Relaxed structures from a DFT study of an adlayer of CH3C on Rh(111)

They can include metastable forms and reference structures, such as a clean host or a free molecule. Learned potentials proposed many of the starting structures, and made any amorphous part.

A slab (C20H30Rh64), relaxed in rev-vdW-DF2 with the first 32 atoms held:
114
Lattice="10.7803 0 0 -5.3901 9.336 0 0 0 22.5" pbc="T T F"
Rh 0 1.556 6
Rh 2.695 1.556 6
Rh 5.39 1.556 6
Rh 8.085 1.556 6
Rh -1.347 3.89 6
Rh 1.347 3.89 6
Rh 4.043 3.89 6
Rh 6.738 3.89 6
Rh -2.695 6.224 6
Rh 0 6.224 6
Rh 2.695 6.224 6
Rh 5.39 6.224 6
Rh -4.043 8.558 6
Rh -1.348 8.558 6
Rh 1.348 8.558 6
Rh 4.043 8.558 6
Rh 1.347 0.778 8.2
Rh 4.043 0.778 8.2
Rh 6.738 0.778 8.2
Rh 9.433 0.778 8.2
Rh 0 3.112 8.2
Rh 2.695 3.112 8.2
Rh 5.39 3.112 8.2
Rh 8.085 3.112 8.2
Rh -1.347 5.446 8.2
Rh 1.347 5.446 8.2
Rh 4.043 5.446 8.2
Rh 6.738 5.446 8.2
Rh -2.695 7.78 8.2
Rh 0 7.78 8.2
Rh 2.695 7.78 8.2
Rh 5.39 7.78 8.2
Rh 4.045 7.004 10.331
Rh 8.087 0.002 10.37
Rh -1.346 2.342 10.378
Rh 1.354 2.324 10.352
Rh 4.024 2.326 10.375
Rh 6.731 2.327 10.402
Rh -2.689 4.668 10.39
Rh 0.001 4.668 10.374
Rh 2.689 4.672 10.36
Rh 5.378 4.669 10.387
Rh -4.037 7.01 10.374
Rh -1.344 7.016 10.372
Rh 1.348 7.006 10.366
Rh -5.373 9.331 10.382
Rh -2.694 9.328 10.38
Rh 0.002 9.323 10.36
Rh 4.051 3.851 12.587
Rh 2.687 6.221 12.641
Rh -4 8.566 12.621
Rh 1.355 8.604 12.56
Rh -0.006 1.555 12.701
Rh 2.644 1.574 12.744
Rh 5.393 1.579 12.687
Rh -1.405 3.877 12.652
Rh 1.34 3.92 12.651
Rh -2.709 6.212 12.685
Rh 0.025 6.177 12.661
Rh 5.372 6.26 12.669
Rh 4.043 8.561 12.66
Rh 8.146 1.56 12.8
Rh 6.698 3.908 12.9
Rh -1.296 8.536 12.852
C 5.621 0.053 13.937
C 3.994 7.013 13.928
C 9.53 0.685 13.995
C 1.268 2.432 13.956
C 5.162 3.074 13.98
C 8.194 3.144 14.032
C 1.393 5.448 13.954
C 6.692 5.662 14.007
C -1.317 6.805 13.97
C -2.789 9.317 13.967
C 5.948 0.052 15.392
C 1.177 2.542 15.431
C 4.843 3.064 15.434
C 1.458 5.448 15.433
C -1.241 6.577 15.434
C 3.916 7.012 15.406
C 9.622 0.581 15.471
C 8.227 3.165 15.522
C 6.618 5.898 15.47
C -2.82 9.304 15.458
H 6.676 0.848 15.596
H 4.116 2.267 15.639
H -1.181 5.496 15.62
H 6.556 6.98 15.65
H 0.338 3.198 15.691
H 4.379 4.014 15.745
H 3.017 7.543 15.744
H 1.025 8.436 15.69
H 5.07 9.261 15.738
H 2.353 4.917 15.781
H 3.871 5.992 15.803
H 1.499 6.467 15.834
H 8.71 0.152 15.909
H 2.866 0.935 15.88
H 0.995 1.59 15.925
H 2.089 2.974 15.867
H -1.557 3.41 15.923
H 7.531 3.902 15.92
H 0.597 4.961 15.897
H 5.741 5.425 15.921
H -0.362 7.052 15.88
H 4.772 7.498 15.877
H -2.118 8.579 15.861
H -3.815 9.054 15.86
H 5.077 0.221 16.043
H 9.805 1.536 15.958
H 7.921 2.204 15.953
H 7.49 5.545 16.021
H -2.11 6.936 15.983
H 5.718 2.887 16.077

A slab (C20H30Rh64), relaxed in rev-vdW-DF2 with the first 32 atoms held:
114
Lattice="10.7803 0 0 -5.3901 9.336 0 0 0 22.5" pbc="T T F"
Rh 0 1.556 6
Rh 2.695 1.556 6
Rh 5.39 1.556 6
Rh 8.085 1.556 6
Rh -1.347 3.89 6
Rh 1.347 3.89 6
Rh 4.043 3.89 6
Rh 6.738 3.89 6
Rh -2.695 6.224 6
Rh 0 6.224 6
Rh 2.695 6.224 6
Rh 5.39 6.224 6
Rh -4.043 8.558 6
Rh -1.348 8.558 6
Rh 1.348 8.558 6
Rh 4.043 8.558 6
Rh 1.347 0.778 8.2
Rh 4.043 0.778 8.2
Rh 6.738 0.778 8.2
Rh 9.433 0.778 8.2
Rh 0 3.112 8.2
Rh 2.695 3.112 8.2
Rh 5.39 3.112 8.2
Rh 8.085 3.112 8.2
Rh -1.347 5.446 8.2
Rh 1.347 5.446 8.2
Rh 4.043 5.446 8.2
Rh 6.738 5.446 8.2
Rh -2.695 7.78 8.2
Rh 0 7.78 8.2
Rh 2.695 7.78 8.2
Rh 5.39 7.78 8.2
Rh -0.004 4.662 10.348
Rh 5.386 0.004 10.373
Rh -1.337 2.333 10.358
Rh 1.323 2.319 10.408
Rh 4.021 2.336 10.364
Rh 6.739 2.337 10.354
Rh -2.68 4.662 10.364
Rh 2.695 4.673 10.367
Rh 5.403 4.67 10.363
Rh -4.039 7 10.383
Rh -1.35 7.008 10.363
Rh 1.349 7.011 10.364
Rh 4.047 6.993 10.363
Rh -5.385 9.327 10.389
Rh -2.713 9.332 10.374
Rh 2.724 9.329 10.405
Rh -2.703 6.209 12.528
Rh 5.439 1.569 12.596
Rh 6.718 3.906 12.586
Rh 2.678 6.254 12.557
Rh 2.698 1.604 12.685
Rh 8.051 1.573 12.669
Rh -1.33 3.929 12.688
Rh 1.354 3.92 12.675
Rh 4.015 3.85 12.687
Rh 0.006 6.283 12.652
Rh 4.064 8.517 12.733
Rh -1.334 8.576 12.719
Rh -0.072 1.545 12.77
Rh 1.322 8.6 12.785
Rh 5.366 6.172 12.88
Rh -3.991 8.562 12.875
C 0.036 4.773 13.931
C 10.716 0.011 14.03
C 2.846 0.135 14.005
C 6.687 0.915 13.955
C 9.302 2.41 13.955
C 2.656 3.153 13.977
C 5.43 4.413 13.961
C -3.844 6.835 13.963
C 3.807 6.957 13.954
C -0.034 7.757 14.005
C 6.569 1.123 15.421
C 9.217 2.476 15.438
C 5.503 4.153 15.425
C 0.08 4.876 15.408
H -3.067 5.491 15.396
C -3.47 6.512 15.367
C 3.493 6.874 15.408
C 2.927 0.302 15.475
C 2.589 3.22 15.457
C -0.05 7.757 15.489
C 5.262 9.285 15.518
H 5.111 3.154 15.627
H 2.923 5.958 15.616
H 3.833 0.863 15.732
H 6.922 2.118 15.687
H 0.854 5.588 15.711
H -2.666 7.161 15.719
H 2.867 7.727 15.708
H 5.525 1.08 15.755
H 1.673 2.737 15.826
H 8.627 3.351 15.758
H 6.531 4.168 15.807
H 2.578 4.259 15.808
H -0.885 5.207 15.82
H 2.086 0.88 15.856
H 8.763 1.583 15.863
H -0.578 2.555 15.903
H 0.327 3.938 15.897
H -0.805 7.072 15.886
H 0.921 7.46 15.908
H 5.81 8.418 15.902
H -0.279 8.737 15.893
H 4.228 9.216 15.875
H 7.139 0.381 16.008
H 0.307 0.839 15.989
H 3.426 2.723 15.955
H 4.915 4.867 16.02
H -2.439 8.707 16.048
H 6.481 6.571 16.093
H 4.383 6.867 16.056

A slab (C20H30Rh64), relaxed in rev-vdW-DF2 with the first 32 atoms held:
114
Lattice="10.7803 0 0 -5.3901 9.336 0 0 0 22.5" pbc="T T F"
Rh 0 1.556 6
Rh 2.695 1.556 6
Rh 5.39 1.556 6
Rh 8.085 1.556 6
Rh -1.347 3.89 6
Rh 1.347 3.89 6
Rh 4.043 3.89 6
Rh 6.738 3.89 6
Rh -2.695 6.224 6
Rh 0 6.224 6
Rh 2.695 6.224 6
Rh 5.39 6.224 6
Rh -4.043 8.558 6
Rh -1.348 8.558 6
Rh 1.348 8.558 6
Rh 4.043 8.558 6
Rh 1.347 0.778 8.2
Rh 4.043 0.778 8.2
Rh 6.738 0.778 8.2
Rh 9.433 0.778 8.2
Rh 0 3.112 8.2
Rh 2.695 3.112 8.2
Rh 5.39 3.112 8.2
Rh 8.085 3.112 8.2
Rh -1.347 5.446 8.2
Rh 1.347 5.446 8.2
Rh 4.043 5.446 8.2
Rh 6.738 5.446 8.2
Rh -2.695 7.78 8.2
Rh 0 7.78 8.2
Rh 2.695 7.78 8.2
Rh 5.39 7.78 8.2
Rh 5.394 0.001 10.325
Rh 0.001 4.671 10.347
Rh 8.084 -0.001 10.374
Rh -1.339 2.34 10.391
Rh 1.343 2.33 10.39
Rh 4.036 2.329 10.355
Rh 6.747 2.341 10.37
Rh -2.687 4.696 10.404
Rh 2.711 4.661 10.354
Rh 5.402 4.684 10.369
Rh -1.349 7.002 10.368
Rh 1.328 7.004 10.357
Rh 4.044 6.986 10.352
Rh 6.736 6.995 10.384
Rh -2.683 9.318 10.401
Rh 5.394 9.322 10.392
Rh 5.397 1.573 12.529
Rh 2.657 6.249 12.506
Rh 1.338 8.585 12.595
Rh 4.044 3.843 12.655
Rh -1.321 3.885 12.691
Rh 1.385 3.887 12.671
Rh 6.763 3.875 12.671
Rh 0.021 6.192 12.7
Rh -4.019 8.555 12.723
Rh -1.282 8.595 12.712
Rh 3.978 8.552 12.69
Rh -0.016 1.452 12.832
Rh 2.643 1.573 12.751
Rh 8.121 1.596 12.756
Rh -2.674 6.286 12.762
Rh 5.348 6.203 12.858
C 5.525 0.172 13.856
C 0.067 4.608 13.947
C 3.743 6.999 13.912
C 1.39 0.698 14.034
C 9.334 0.658 14.033
C 2.734 3.162 13.983
C 8.109 3.203 13.982
C 5.39 4.486 13.975
C -4.025 7.042 14.018
C -1.254 7.07 13.964
C 5.658 0.508 15.306
C 3.211 6.853 15.301
H 6.275 1.412 15.392
C 5.426 4.339 15.449
C 0.16 4.54 15.425
H 2.793 5.845 15.418
C -1.083 7.213 15.44
H 2.383 7.562 15.449
C 9.213 0.486 15.509
C 1.378 0.657 15.518
C 2.822 3.165 15.461
C 8.206 3.296 15.457
C -3.982 7.006 15.502
H 5.275 3.292 15.735
H 0.265 3.492 15.738
H -0.016 7.169 15.698
H 8.157 0.43 15.803
H 4.676 0.728 15.759
H 3.591 2.462 15.809
H -1.609 2.929 15.805
H 8.15 4.348 15.773
H 1.027 5.101 15.803
H -1.476 8.175 15.792
H 4.302 8.893 15.831
H 2.395 0.567 15.933
H 1.896 2.887 15.949
H 3.072 4.154 15.851
H 6.384 4.633 15.859
H -0.724 4.921 15.935
H 7.232 6.066 15.856
H 5.795 7.088 15.945
H -3.359 7.791 15.923
H 0.742 9.052 15.909
H -4.605 9.157 15.881
H 0.911 1.548 15.951
H 7.427 2.736 15.994
H 4.678 4.954 15.96
H -1.595 6.434 16.016
H 9.676 1.29 16.091
H 3.941 7.007 16.115

A slab (C22H33Rh64), relaxed in rev-vdW-DF2 with the first 32 atoms held:
119
Lattice="10.7803 0 0 -5.3901 9.336 0 0 0 22.5" pbc="T T F"
Rh 0 1.556 6
Rh 2.695 1.556 6
Rh 5.39 1.556 6
Rh 8.085 1.556 6
Rh -1.347 3.89 6
Rh 1.347 3.89 6
Rh 4.043 3.89 6
Rh 6.738 3.89 6
Rh -2.695 6.224 6
Rh 0 6.224 6
Rh 2.695 6.224 6
Rh 5.39 6.224 6
Rh -4.043 8.558 6
Rh -1.348 8.558 6
Rh 1.348 8.558 6
Rh 4.043 8.558 6
Rh 1.347 0.778 8.2
Rh 4.043 0.778 8.2
Rh 6.738 0.778 8.2
Rh 9.433 0.778 8.2
Rh 0 3.112 8.2
Rh 2.695 3.112 8.2
Rh 5.39 3.112 8.2
Rh 8.085 3.112 8.2
Rh -1.347 5.446 8.2
Rh 1.347 5.446 8.2
Rh 4.043 5.446 8.2
Rh 6.738 5.446 8.2
Rh -2.695 7.78 8.2
Rh 0 7.78 8.2
Rh 2.695 7.78 8.2
Rh 5.39 7.78 8.2
Rh 9.431 2.327 10.341
Rh 0 4.661 10.344
Rh 0.002 0.002 10.36
Rh 8.084 0.001 10.363
Rh 1.332 2.316 10.392
Rh 4.038 2.32 10.392
Rh 6.741 2.346 10.35
Rh -2.669 4.674 10.392
Rh 2.691 4.662 10.386
Rh 5.396 4.673 10.393
Rh -4.032 7.021 10.395
Rh -1.335 7.01 10.361
Rh 1.328 6.99 10.382
Rh 4.043 6.998 10.381
Rh -2.693 9.322 10.367
Rh -0.016 9.333 10.353
Rh 5.443 1.613 12.638
Rh 8.071 1.6 12.553
Rh 0.014 6.165 12.649
Rh 1.364 8.568 12.616
Rh 2.667 1.544 12.673
Rh 1.392 3.849 12.653
Rh -1.308 3.859 12.688
Rh -2.687 6.232 12.652
Rh 2.734 6.253 12.726
Rh 3.989 8.532 12.688
Rh -4.102 8.572 12.693
Rh -0.078 1.507 12.791
Rh 6.76 3.95 12.759
Rh 5.404 6.2 12.781
Rh -1.326 8.573 12.753
Rh 4.038 3.856 12.878
C 2.628 0.017 13.943
C 5.513 0.097 13.901
C 9.239 2.318 13.926
C 0.084 4.61 13.916
C -1.304 6.937 13.923
C 2.585 2.991 14.003
C 5.554 3.031 14.027
C 4.014 5.496 14.038
C 6.846 5.563 14.004
C 2.6 7.836 13.966
C 5.282 9.239 13.988
C 5.561 0.29 15.362
C 8.943 2.312 15.388
C 0.149 4.435 15.386
C -1.104 6.897 15.392
C 2.425 7.889 15.437
C -2.905 9.274 15.413
C 2.538 2.828 15.475
C 5.782 3.064 15.493
C 3.895 5.511 15.519
C 6.977 5.781 15.469
C 5.091 9.15 15.461
H 6.484 0.797 15.639
H 8.271 1.481 15.645
H 0.433 3.41 15.592
H -3.41 6.784 15.632
H -0.035 6.862 15.613
H 4.76 0.958 15.667
H 8.444 3.249 15.663
H 1.577 7.262 15.746
H -3.344 8.324 15.722
H 4.041 9.271 15.694
H 1.809 0.696 15.773
H 3.369 2.21 15.821
H 1.626 2.302 15.772
H 6.673 2.501 15.754
H 5.975 4.068 15.836
H 2.844 5.582 15.818
H 5.419 8.172 15.848
H 2.217 8.906 15.766
H -0.801 4.576 15.902
H 0.893 5.097 15.856
H 7.677 5.074 15.94
H -1.545 6.024 15.854
H -1.519 7.75 15.918
H 3.405 0.081 15.978
H 0.207 0.591 16.044
H -0.954 2.21 16.03
H 2.547 3.758 16.041
H 4.296 4.612 15.981
H 6.046 5.742 16.035
H 4.419 6.363 15.965
H 3.28 7.569 16.018
H 0.109 8.721 15.963
H 4.969 2.68 16.117

A slab (C22H33Rh64), relaxed in rev-vdW-DF2 with the first 32 atoms held:
119
Lattice="10.7803 0 0 -5.3901 9.336 0 0 0 22.5" pbc="T T F"
Rh 0 1.556 6
Rh 2.695 1.556 6
Rh 5.39 1.556 6
Rh 8.085 1.556 6
Rh -1.347 3.89 6
Rh 1.347 3.89 6
Rh 4.043 3.89 6
Rh 6.738 3.89 6
Rh -2.695 6.224 6
Rh 0 6.224 6
Rh 2.695 6.224 6
Rh 5.39 6.224 6
Rh -4.043 8.558 6
Rh -1.348 8.558 6
Rh 1.348 8.558 6
Rh 4.043 8.558 6
Rh 1.347 0.778 8.2
Rh 4.043 0.778 8.2
Rh 6.738 0.778 8.2
Rh 9.433 0.778 8.2
Rh 0 3.112 8.2
Rh 2.695 3.112 8.2
Rh 5.39 3.112 8.2
Rh 8.085 3.112 8.2
Rh -1.347 5.446 8.2
Rh 1.347 5.446 8.2
Rh 4.043 5.446 8.2
Rh 6.738 5.446 8.2
Rh -2.695 7.78 8.2
Rh 0 7.78 8.2
Rh 2.695 7.78 8.2
Rh 5.39 7.78 8.2
Rh 0.009 4.658 10.338
Rh -1.34 7.005 10.348
Rh 0.002 0.009 10.353
Rh 2.682 0.012 10.368
Rh 5.382 0.003 10.388
Rh 8.089 0.008 10.385
Rh -1.324 2.327 10.389
Rh 1.356 2.326 10.375
Rh 4.038 2.317 10.357
Rh 6.742 2.341 10.384
Rh 2.683 4.642 10.384
Rh -2.685 4.675 10.372
Rh 5.388 4.658 10.383
Rh -4.043 7.016 10.363
Rh 1.348 6.993 10.385
Rh 4.039 7.003 10.372
Rh -2.764 6.261 12.571
Rh -0.022 6.256 12.623
Rh -1.397 8.506 12.639
Rh -0.011 1.538 12.694
Rh 5.431 1.571 12.668
Rh 8.062 1.633 12.745
Rh -1.315 3.916 12.691
Rh 1.316 3.918 12.667
Rh 4.053 3.874 12.655
Rh 2.757 6.204 12.706
Rh 5.396 6.158 12.74
Rh -4.14 8.548 12.687
Rh 3.962 8.543 12.65
Rh 2.731 1.536 12.795
Rh 1.311 8.558 12.825
Rh 6.829 3.946 12.851
C 1.308 2.386 13.937
C 0.002 4.78 13.929
C -2.742 9.166 13.947
C 5.214 9.324 13.931
C 6.735 0.861 14.006
C 4.169 2.373 13.951
C 8.242 3.169 14.035
C 4.048 5.333 13.976
C 6.854 5.615 13.989
C -0.163 7.722 13.964
C 2.718 7.711 13.993
C 4.331 2.318 15.42
C 1.348 2.493 15.417
C 0.062 4.973 15.398
C 4.148 5.196 15.447
C -0.356 7.782 15.427
C -2.889 8.971 15.408
C 4.953 9.333 15.395
H 9.278 0.173 15.539
C 6.864 0.958 15.478
C 8.426 3.283 15.507
C 6.99 5.853 15.455
C 2.661 7.542 15.466
H -2.819 7.915 15.646
H 5.243 2.846 15.71
H 1.83 3.429 15.716
H -1.926 4.249 15.745
H 4.888 4.439 15.678
H 1.028 5.414 15.677
H -0.721 5.655 15.72
H -2.738 6.02 15.729
H 2.159 6.603 15.711
H 6.421 6.747 15.742
H -1.251 7.234 15.722
H -0.54 8.811 15.727
H 7.903 0.856 15.8
H 4.454 1.288 15.758
H 6.554 1.929 15.831
H 0.344 2.488 15.85
H -3.862 9.276 15.758
H 1.904 1.684 15.885
H 9.106 2.503 15.885
H 3.194 4.888 15.904
H 3.638 7.497 15.93
H 5.199 8.37 15.867
H 3.228 0.158 16.038
H 6.271 0.243 16.047
H 0.066 0.778 15.966
H 3.523 2.77 15.993
H -0.063 4.084 16.003
H 4.49 6.096 15.959
H 0.466 7.395 16.026
H 2.129 8.337 15.978
H 7.504 3.231 16.095
H 6.635 5.024 16.078

A slab (C22H33Rh64), relaxed in rev-vdW-DF2 with the first 32 atoms held:
119
Lattice="10.7803 0 0 -5.3901 9.336 0 0 0 22.5" pbc="T T F"
Rh 0 1.556 6
Rh 2.695 1.556 6
Rh 5.39 1.556 6
Rh 8.085 1.556 6
Rh -1.347 3.89 6
Rh 1.347 3.89 6
Rh 4.043 3.89 6
Rh 6.738 3.89 6
Rh -2.695 6.224 6
Rh 0 6.224 6
Rh 2.695 6.224 6
Rh 5.39 6.224 6
Rh -4.043 8.558 6
Rh -1.348 8.558 6
Rh 1.348 8.558 6
Rh 4.043 8.558 6
Rh 1.347 0.778 8.2
Rh 4.043 0.778 8.2
Rh 6.738 0.778 8.2
Rh 9.433 0.778 8.2
Rh 0 3.112 8.2
Rh 2.695 3.112 8.2
Rh 5.39 3.112 8.2
Rh 8.085 3.112 8.2
Rh -1.347 5.446 8.2
Rh 1.347 5.446 8.2
Rh 4.043 5.446 8.2
Rh 6.738 5.446 8.2
Rh -2.695 7.78 8.2
Rh 0 7.78 8.2
Rh 2.695 7.78 8.2
Rh 5.39 7.78 8.2
Rh 1.353 2.337 10.332
Rh -2.692 4.665 10.331
Rh 0.001 4.666 10.345
Rh 1.343 6.998 10.333
Rh 0.015 0.003 10.396
Rh 8.093 0.001 10.378
Rh 4.04 2.336 10.382
Rh 6.749 2.337 10.383
Rh -1.332 2.352 10.38
Rh 2.675 4.665 10.383
Rh 5.385 4.675 10.379
Rh -1.335 6.98 10.382
Rh 4.034 7.011 10.39
Rh 6.734 6.99 10.394
Rh -2.695 9.327 10.377
Rh 0.002 9.324 10.377
Rh 2.726 1.54 12.64
Rh -1.388 3.905 12.642
Rh 1.344 3.853 12.638
Rh 6.703 3.869 12.645
Rh 0.031 6.246 12.638
Rh 1.343 8.603 12.641
Rh 8.137 1.514 12.701
Rh 0.058 1.568 12.675
Rh 4.056 3.959 12.704
Rh -2.715 6.163 12.68
Rh 2.651 6.272 12.672
Rh -1.417 8.536 12.706
Rh 5.386 1.56 12.799
Rh 5.279 6.26 12.827
Rh -4.018 8.445 12.823
Rh 4.125 8.635 12.825
C 1.454 2.321 13.922
C 8.009 4.582 13.929
C -0.007 4.673 13.852
C 1.302 7.112 13.921
C 3.974 0.728 13.972
C 6.815 0.749 13.971
C 9.55 0.943 14.008
C 5.376 3.196 13.974
C 3.836 5.471 14.007
C -2.615 7.596 14.009
C 5.388 7.783 14.094
C -0.006 4.67 15.33
C 3.951 0.557 15.439
C 6.974 0.813 15.438
C 1.663 2.325 15.392
C 5.237 3.302 15.44
C 7.908 4.402 15.398
C 1.196 7.285 15.391
C 9.754 1.148 15.467
C 3.562 5.551 15.467
C -2.547 7.319 15.469
H 2.606 2.832 15.624
H 7.875 3.333 15.635
H 0.282 7.841 15.628
C 5.386 7.787 15.585
H 0.023 1.022 15.703
H 7.389 1.776 15.743
H 9.465 2.171 15.747
H 4.194 3.183 15.741
H -0.513 3.787 15.725
H 1.013 4.671 15.725
H -0.515 5.551 15.728
H -3.186 6.477 15.703
H 3.152 6.525 15.701
H -0.815 9.049 15.741
H 7.693 0.073 15.766
H 2.951 0.307 15.769
H 1.746 1.304 15.773
H 5.52 4.293 15.772
H 2.82 4.792 15.754
H 6.984 4.843 15.779
H -1.52 7.054 15.755
H 2.036 7.869 15.774
H 6.069 0.635 16.014
H 4.253 1.428 16.017
H 5.84 2.604 16.018
H 0.885 2.789 15.987
H -2.08 4.844 15.992
H 1.189 6.376 15.982
H 5.756 6.839 15.993
H 4.379 7.942 15.989
H -4.758 8.583 15.989
H 9.229 0.47 16.142
H 4.416 5.434 16.136
H -2.871 8.117 16.139

A slab (C22H33Rh64), relaxed in rev-vdW-DF2 with the first 32 atoms held:
119
Lattice="10.7803 0 0 -5.3901 9.336 0 0 0 22.5" pbc="T T F"
Rh 0 1.556 6
Rh 2.695 1.556 6
Rh 5.39 1.556 6
Rh 8.085 1.556 6
Rh -1.347 3.89 6
Rh 1.347 3.89 6
Rh 4.043 3.89 6
Rh 6.738 3.89 6
Rh -2.695 6.224 6
Rh 0 6.224 6
Rh 2.695 6.224 6
Rh 5.39 6.224 6
Rh -4.043 8.558 6
Rh -1.348 8.558 6
Rh 1.348 8.558 6
Rh 4.043 8.558 6
Rh 1.347 0.778 8.2
Rh 4.043 0.778 8.2
Rh 6.738 0.778 8.2
Rh 9.433 0.778 8.2
Rh 0 3.112 8.2
Rh 2.695 3.112 8.2
Rh 5.39 3.112 8.2
Rh 8.085 3.112 8.2
Rh -1.347 5.446 8.2
Rh 1.347 5.446 8.2
Rh 4.043 5.446 8.2
Rh 6.738 5.446 8.2
Rh -2.695 7.78 8.2
Rh 0 7.78 8.2
Rh 2.695 7.78 8.2
Rh 5.39 7.78 8.2
Rh 5.395 4.666 10.346
Rh -4.038 6.994 10.338
Rh -1.343 7.009 10.349
Rh 0.004 0.005 10.365
Rh 2.672 0.007 10.391
Rh 5.383 0.005 10.396
Rh 8.097 0.002 10.393
Rh -1.331 2.325 10.363
Rh 1.332 2.344 10.383
Rh 6.726 2.329 10.352
Rh 4.021 2.357 10.393
Rh -2.68 4.651 10.355
Rh 0.012 4.655 10.37
Rh 2.691 4.668 10.375
Rh 1.356 6.992 10.391
Rh 4.063 6.993 10.396
Rh 6.732 3.866 12.537
Rh -2.67 6.217 12.514
Rh 8.002 1.558 12.64
Rh -0.043 6.287 12.643
Rh 2.674 1.582 12.656
Rh -1.391 3.883 12.654
Rh 4.063 3.927 12.705
Rh 2.731 6.273 12.699
Rh -4.036 8.505 12.67
Rh 4.057 8.527 12.688
Rh -1.355 8.575 12.742
Rh -0.022 1.534 12.8
Rh 5.322 1.546 12.753
Rh 1.334 3.97 12.821
Rh 5.477 6.175 12.805
Rh 1.373 8.569 12.89
C 9.263 2.345 13.925
C 5.549 4.508 13.932
C -0.21 4.811 13.938
C -3.808 6.926 13.911
C 3.879 0.793 13.985
C 6.706 0.959 14.026
C 1.388 2.35 13.998
C 2.789 4.768 13.978
C -0.083 7.714 14.017
C 2.839 7.743 14.031
C 5.418 9.218 13.96
C -3.416 6.771 15.344
C 3.646 0.743 15.449
C 9.159 2.199 15.394
C 5.806 4.277 15.385
C -0.501 4.918 15.388
C 2.986 4.869 15.442
C -5.194 9.012 15.416
C 6.586 1.187 15.489
C 1.408 2.475 15.479
H -1.205 5.731 15.536
H -2.875 5.829 15.464
C -0.001 7.647 15.497
C 3.006 7.78 15.503
H 2.595 0.518 15.62
H 8.819 1.191 15.615
H 6.881 4.118 15.552
H 3.745 5.62 15.64
H -2.757 7.597 15.639
H 6.846 2.213 15.724
H 5.27 3.383 15.725
H 5.359 7.979 15.653
H -4.154 9.145 15.721
H 5.568 1.071 15.831
H 2.414 2.62 15.845
H 8.434 2.894 15.836
H 0.856 3.351 15.806
H -0.98 4.043 15.802
H 0.643 6.821 15.783
H 3.917 7.259 15.802
H 3.858 1.701 15.947
H -0.682 2.324 15.927
H 3.364 3.949 15.893
H 0.447 8.539 15.929
H 3.12 8.805 15.863
H 1.017 1.614 16.019
H 0.365 5.129 16.029
H 5.505 5.106 16.039
H 2.081 5.16 15.991
H -0.964 7.473 15.992
H -1.193 9.31 15.982
H 10.353 0.297 16.064
H 7.203 0.546 16.129
H 6.538 6.74 16.066
H 2.201 7.317 16.071

A slab (C24H36Rh64), relaxed in rev-vdW-DF2 with the first 32 atoms held:
124
Lattice="10.7803 0 0 -5.3901 9.336 0 0 0 22.5" pbc="T T F"
Rh 0 1.556 6
Rh 2.695 1.556 6
Rh 5.39 1.556 6
Rh 8.085 1.556 6
Rh -1.347 3.89 6
Rh 1.347 3.89 6
Rh 4.043 3.89 6
Rh 6.738 3.89 6
Rh -2.695 6.224 6
Rh 0 6.224 6
Rh 2.695 6.224 6
Rh 5.39 6.224 6
Rh -4.043 8.558 6
Rh -1.348 8.558 6
Rh 1.348 8.558 6
Rh 4.043 8.558 6
Rh 1.347 0.778 8.2
Rh 4.043 0.778 8.2
Rh 6.738 0.778 8.2
Rh 9.433 0.778 8.2
Rh 0 3.112 8.2
Rh 2.695 3.112 8.2
Rh 5.39 3.112 8.2
Rh 8.085 3.112 8.2
Rh -1.347 5.446 8.2
Rh 1.347 5.446 8.2
Rh 4.043 5.446 8.2
Rh 6.738 5.446 8.2
Rh -2.695 7.78 8.2
Rh 0 7.78 8.2
Rh 2.695 7.78 8.2
Rh 5.39 7.78 8.2
Rh 2.672 4.664 10.349
Rh -0.023 9.332 10.349
Rh 0.009 0.005 10.388
Rh -1.339 2.331 10.376
Rh 1.356 2.34 10.365
Rh 4.018 2.325 10.375
Rh 6.739 2.322 10.381
Rh -2.687 4.673 10.388
Rh 0.001 4.66 10.37
Rh 5.381 4.663 10.375
Rh -4.034 6.999 10.376
Rh -1.339 7.008 10.365
Rh 1.323 6.993 10.375
Rh 4.044 6.99 10.381
Rh -2.694 9.328 10.37
Rh 2.686 9.331 10.375
Rh 5.389 1.628 12.605
Rh 4.05 3.938 12.603
Rh 2.694 6.296 12.605
Rh 1.355 8.606 12.603
Rh 2.683 1.522 12.685
Rh 0.041 1.566 12.718
Rh 8.163 1.567 12.742
Rh -1.373 3.858 12.706
Rh -2.654 6.234 12.718
Rh -0.012 6.189 12.685
Rh 5.468 6.235 12.742
Rh -4.068 8.526 12.706
Rh 1.394 3.905 12.766
Rh 6.738 3.887 12.825
Rh -1.302 8.573 12.766
Rh 4.043 8.555 12.825
C 5.511 0.156 13.9
C 5.227 3.107 13.944
C -0.058 4.631 13.943
C 2.816 4.824 13.9
C 2.532 7.775 13.944
C -2.753 9.299 13.943
C 9.54 0.837 14.008
C 1.411 2.302 13.989
C 8.116 3.058 14.039
C 6.845 5.504 14.008
C -1.284 6.97 13.989
C 5.421 7.726 14.039
C 5.517 0.503 15.342
C 2.822 5.171 15.342
C 4.925 3.269 15.387
C -0.252 4.433 15.397
C 2.23 7.937 15.387
C -2.946 9.101 15.397
C 9.797 0.904 15.464
H 6.349 1.179 15.519
C 1.673 2.369 15.462
C 7.929 2.875 15.514
C 7.102 5.572 15.464
H 3.654 5.846 15.519
C -1.022 7.037 15.462
C 5.234 7.543 15.514
H 4.607 1.05 15.575
H 3.922 2.893 15.57
H -0.273 3.366 15.589
H 4.912 4.33 15.625
H 1.912 5.718 15.575
H 1.227 7.561 15.571
H -2.968 8.034 15.589
H 2.216 8.998 15.625
H 1.486 0.159 15.712
H -0.054 0.386 15.671
H 2.658 1.965 15.687
H -1.209 4.827 15.711
H -2.749 5.054 15.671
H -0.037 6.633 15.687
H 7.784 1.823 15.754
H -0.847 1.928 15.791
H 1.668 3.39 15.806
H 5.089 6.491 15.754
H -3.542 6.596 15.791
H -1.027 8.058 15.806
H 7.047 3.392 15.853
H 4.352 8.06 15.853
H 3.192 0.198 16.07
H 9.039 0.471 16.128
H 0.979 1.844 16.118
H 5.564 2.772 16.117
H 2.925 4.373 16.079
H 0.497 4.866 16.07
H 6.344 5.139 16.128
H -1.716 6.512 16.118
H 2.869 7.44 16.117
H 0.229 9.041 16.079
H 8.732 3.222 16.166
H 6.037 7.889 16.166
